Relaxed surfaces of Zn2SnSiAs4 (I-4)

Miller indices refer to the conventional cell with roughly a = 5.8 Å, c = 11.5 Å. A slab's termination, or an adsorbate's site, needn't be the most stable one. Unless it was free, the lattice is the bulk crystal's, which may come from another functional.

A (100) slab with H added as an adsorbate (As12HSi3Sn3Zn6, net moment 1 μB), relaxed in RPBE with the first 14 atoms held:
25
Lattice="5.8599 0 0 0 11.6126 0 0 0 23.1059" pbc="T T F"
As 3.817 1.991 5.933
As 1.783 3.612 5.89
Sn 2.465 11.469 7.248
Si 5.806 2.824 7.422
Zn 2.607 5.274 7.506
Zn 0.505 9.441 7.849
As 1.661 7.371 8.693
As 4.469 4.332 8.774
As 1.27 1.511 8.943
As 4.263 10.177 8.924
Zn 2.93 2.889 10.303
Sn 0 5.989 10.303
Si 2.93 8.664 10.303
Zn 0 11.554 10.303
As 1.685 10.198 11.68
As 4.524 1.45 11.785
As 1.342 4.349 11.826
As 4.219 7.367 11.886
Zn 5.507 9.339 12.715
Zn 3.172 5.391 13.057
Si 5.741 2.968 13.202
Sn 3.526 11.223 13.527
As 2.063 2.118 14.342
As 4.006 3.824 14.754
H 1.594 2.16 15.814

A (100) slab with H added as an adsorbate (As12HSi3Sn3Zn6, net moment 1 μB), relaxed in RPBE with the first 14 atoms held:
25
Lattice="5.8599 0 0 0 11.6126 0 0 0 23.1059" pbc="T T F"
As 3.817 1.991 5.933
As 1.783 3.612 5.89
Sn 2.465 11.469 7.248
Si 5.806 2.824 7.422
Zn 2.607 5.274 7.506
Zn 0.505 9.441 7.849
As 1.661 7.371 8.693
As 4.469 4.332 8.774
As 1.27 1.511 8.943
As 4.263 10.177 8.924
Zn 2.93 2.889 10.303
Sn 0 5.989 10.303
Si 2.93 8.664 10.303
Zn 0 11.554 10.303
As 4.58 1.504 11.748
As 1.605 10.145 11.677
As 1.36 4.345 11.815
As 4.218 7.37 11.878
Zn 5.512 9.268 12.84
Zn 3.171 5.396 13.072
Si 5.796 2.981 13.235
Sn 3.071 0.114 13.462
H 4.635 10.227 13.863
As 1.835 2.329 14.787
As 3.957 3.809 14.754

A (100) slab with H added as an adsorbate (As12HSi3Sn3Zn6, net moment 0.9 μB), relaxed in RPBE with the first 14 atoms held:
25
Lattice="5.8599 0 0 0 11.6126 0 0 0 23.1059" pbc="T T F"
As 3.817 1.991 5.933
As 1.783 3.612 5.89
Sn 2.465 11.469 7.248
Si 5.806 2.824 7.422
Zn 2.607 5.274 7.506
Zn 0.505 9.441 7.849
As 1.661 7.371 8.693
As 4.469 4.332 8.774
As 1.27 1.511 8.943
As 4.263 10.177 8.924
Zn 2.93 2.889 10.303
Sn 0 5.989 10.303
Si 2.93 8.664 10.303
Zn 0 11.554 10.303
As 4.546 1.485 11.732
As 1.521 10.077 11.686
As 1.336 4.305 11.78
As 4.225 7.369 11.905
Zn 0.613 8.119 12.857
Si 5.644 3.064 13.176
Zn 2.756 5.72 13.231
Sn 2.96 0.187 13.435
H 1.443 7.048 13.806
As 1.709 2.334 14.668
As 3.773 3.907 14.664

A (100) slab with H added as an adsorbate (As12HSi3Sn3Zn6, net moment 1 μB), relaxed in RPBE with the first 14 atoms held:
25
Lattice="5.8599 0 0 0 11.6126 0 0 0 23.1059" pbc="T T F"
As 3.817 1.991 5.933
As 1.783 3.612 5.89
Sn 2.465 11.469 7.248
Si 5.806 2.824 7.422
Zn 2.607 5.274 7.506
Zn 0.505 9.441 7.849
As 1.661 7.371 8.693
As 4.469 4.332 8.774
As 1.27 1.511 8.943
As 4.263 10.177 8.924
Zn 2.93 2.889 10.303
Sn 0 5.989 10.303
Si 2.93 8.664 10.303
Zn 0 11.554 10.303
As 4.585 1.491 11.711
As 1.498 10.066 11.671
As 1.365 4.344 11.818
As 4.256 7.405 11.893
Zn 3.221 5.404 13.024
Si 5.777 2.965 13.196
Zn 0.269 8.587 13.238
Sn 3.009 0.112 13.357
As 1.83 2.221 14.685
As 3.937 3.762 14.702
H 0.373 8.221 14.745
